Crystal record: Zn3Cd2In2S8 (F222)

Zn3Cd2In2S8 was derived from Zn5In2S8 (I-4m2; itself a constructed crystal) by replacing 40% of the Zn by Cd in an ordered pattern.

Method
The geometry is from r2SCAN (500 eV cutoff) under symmetry constraints. Single-point runs followed with the hybrid HSE06. Values from PBEsol follow a separate relaxation.

Computing times, on virtual CPUs of a shared AMD EPYC server
Method | k-points | One run
r2SCAN | 5×5×5 | 3 min on 1 CPU
PBEsol | 5×5×5 | 1.7 min on 1 CPU
HSE06 | 3×3×3 | 2.4 min on 2 CPUs
r2SCAN0 | 3×3×3 | 3.3 min on 2 CPUs
One run is the wall time to compute the 15-atom cell from scratch, at fixed geometry with those k-points, plus any analysis of its bands, orbitals and charges, which differs between methods.

The formation energy's elemental references include the S8 molecule.

Structure
The crystal is orthorhombic (F222). Its primitive cell in extended XYZ format, in Å:
15
Lattice="-3.8836 3.8836 5.5778 3.8836 -3.8836 5.5778 4.0099 4.0099 -5.5778" pbc="T T T"
S 2.183 3.851 -1.326
S 3.851 2.183 1.326
S 1.827 0.159 4.252
S 0.159 1.827 6.904
S 2.097 3.895 4.192
S 0.011 5.98 1.386
S -1.971 3.998 4.192
S 0.115 1.913 1.386
Zn 0 0 0
Zn 2.099 1.911 2.789
Zn 5.795 -1.785 2.789
Cd 2.032 -1.851 2.789
Cd 5.861 1.978 2.789
In 3.947 0.063 5.46
In 3.947 0.063 0.117

Properties
Property | Method and value
Band gap (eV) | r2SCAN gives 1.75, HSE06 gives 2.34, PBEsol gives 1.27
Formation energy (eV/atom) | r2SCAN gives −0.850, PBEsol gives −0.674
Volume per atom (Å³) | r2SCAN gives 23.16, PBEsol gives 22.55
Mean static permittivity | r2SCAN gives 9.5

In r2SCAN the gap is direct; the valence edge is mainly S p. r2SCAN0 typically makes a semiconductor's gap 0.7 eV too wide. The hybrid r2SCAN0 in a DFT program disagrees on the band gap, giving 3.27 eV.

Stability
At 0 K, r2SCAN finds no imaginary vibration at the zone centre. Its r2SCAN energy of mixing from Zn5In2S8 and Cd5In2S8 in the I-4m2 structure is +8 meV/atom.